Relaxed structures: Li2HfCl6

In Li2HfCl6, every Hf atom was replaced by Ti or Zr. Each began in the structure of Li2HfCl6, and the atoms and the lattice relaxed within its symmetry.

Li2HfCl6 (R-3), relaxed in optB88-vdW (VASP):
{"group": "R-3", "cell": {"a": 6.303, "c": 17.345}, "sites": [["Cl", "18f", 0.0015, 0.679, 0.0805], ["Hf", "3a", 0, 0, 0], ["Li", "6c", 0, 0, 0.3328]]}

Li2HfCl6 (R-3), relaxed in rev-vdW-DF2 (CP2K):
{"group": "R-3", "cell": {"a": 6.311, "c": 17.353}, "sites": [["Cl", "18f", 0.0016, 0.3212, 0.0805], ["Hf", "3a", 0, 0, 0], ["Li", "6c", 0, 0, 0.3327]]}

Li2TiCl6 (R-3), relaxed in rVV10 (our DFT code):
{"group": "R-3", "cell": {"a": 6.198, "c": 17.09}, "sites": [["Cl", "18f", 0.0026, 0.3145, 0.08], ["Li", "6c", 0, 0, 0.3323], ["Ti", "3a", 0, 0, 0]]}

Li2TiCl6 (R-3), relaxed in r2SCAN+D3(BJ) (our DFT code):
{"group": "R-3", "cell": {"a": 6.154, "c": 17.192}, "sites": [["Cl", "18f", 0.0023, 0.3131, 0.0787], ["Li", "6c", 0, 0, 0.3324], ["Ti", "3a", 0, 0, 0]]}

Li2TiCl6 (R-3), relaxed in r2SCAN+D3(BJ)-ATM (our DFT code):
{"group": "R-3", "cell": {"a": 6.166, "c": 17.314}, "sites": [["Cl", "18f", 0.0021, 0.3126, 0.0782], ["Li", "6c", 0, 0, 0.3325], ["Ti", "3a", 0, 0, 0]]}

Li2TiCl6 (R-3), relaxed in rev-vdW-DF2 (CP2K):
{"group": "R-3", "cell": {"a": 6.191, "c": 17.083}, "sites": [["Cl", "18f", 0.0028, 0.69, 0.08], ["Li", "6c", 0, 0, 0.332], ["Ti", "3a", 0, 0, 0]]}

Li2ZrCl6 (R-3), relaxed in rVV10 (our DFT code):
{"group": "R-3", "cell": {"a": 6.344, "c": 17.386}, "sites": [["Cl", "18f", 0.0011, 0.3258, 0.0809], ["Li", "6c", 0, 0, 0.3331], ["Zr", "3a", 0, 0, 0]]}

Li2ZrCl6 (R-3), relaxed in r2SCAN+D3(BJ) (our DFT code):
{"group": "R-3", "cell": {"a": 6.308, "c": 17.518}, "sites": [["Cl", "18f", 0.001, 0.6764, 0.0796], ["Li", "6c", 0, 0, 0.3331], ["Zr", "3a", 0, 0, 0]]}

Li2ZrCl6 (R-3), relaxed in optB88-vdW (VASP):
{"group": "R-3", "cell": {"a": 6.326, "c": 17.364}, "sites": [["Cl", "18f", 0.0012, 0.3248, 0.0808], ["Li", "6c", 0, 0, 0.333], ["Zr", "3a", 0, 0, 0]]}

Li2ZrCl6 (R-3), relaxed in r2SCAN+D3(BJ)-ATM (our DFT code):
{"group": "R-3", "cell": {"a": 6.32, "c": 17.631}, "sites": [["Cl", "18f", 0.0009, 0.3241, 0.0791], ["Li", "6c", 0, 0, 0.3331], ["Zr", "3a", 0, 0, 0]]}

Li2ZrCl6 (R-3), relaxed in rev-vdW-DF2 (CP2K):
{"group": "R-3", "cell": {"a": 6.338, "c": 17.362}, "sites": [["Cl", "18f", 0.0012, 0.3242, 0.081], ["Li", "6c", 0, 0, 0.3328], ["Zr", "3a", 0, 0, 0]]}

Li2TiCl6 (R-3), held on the lattice of Li2HfCl6, relaxed in HSE06+D3 (VASP):
{"group": "R-3", "cell": {"a": 6.316, "c": 17.998}, "sites": [["Cl", "18f", 0.0017, 0.3058, 0.0742], ["Li", "6c", 0, 0, 0.3326], ["Ti", "3a", 0, 0, 0]]}

Li2TiCl6 (R-3), held on the lattice of Li2HfCl6, relaxed in rVV10 (our DFT code):
{"group": "R-3", "cell": {"a": 6.329, "c": 17.382}, "sites": [["Cl", "18f", 0.0023, 0.6919, 0.0781], ["Li", "6c", 0, 0, 0.3325], ["Ti", "3a", 0, 0, 0]]}

Li2TiCl6 (R-3), held on the lattice of Li2HfCl6, relaxed in r2SCAN+D3(BJ) (our DFT code):
{"group": "R-3", "cell": {"a": 6.289, "c": 17.519}, "sites": [["Cl", "18f", 0.0021, 0.6933, 0.0767], ["Li", "6c", 0, 0, 0.3326], ["Ti", "3a", 0, 0, 0]]}

Li2TiCl6 (R-3), held on the lattice of Li2HfCl6, relaxed in r2SCAN+D3(BJ)-ATM (our DFT code):
{"group": "R-3", "cell": {"a": 6.3, "c": 17.634}, "sites": [["Cl", "18f", 0.0019, 0.3084, 0.0762], ["Li", "6c", 0, 0, 0.3326], ["Ti", "3a", 0, 0, 0]]}

Li2TiCl6 (R-3), held on the lattice of Li2HfCl6, relaxed in rev-vdW-DF2 (CP2K):
{"group": "R-3", "cell": {"a": 6.311, "c": 17.354}, "sites": [["Cl", "18f", 0.0026, 0.309, 0.0783], ["Li", "6c", 0, 0, 0.332], ["Ti", "3a", 0, 0, 0]]}
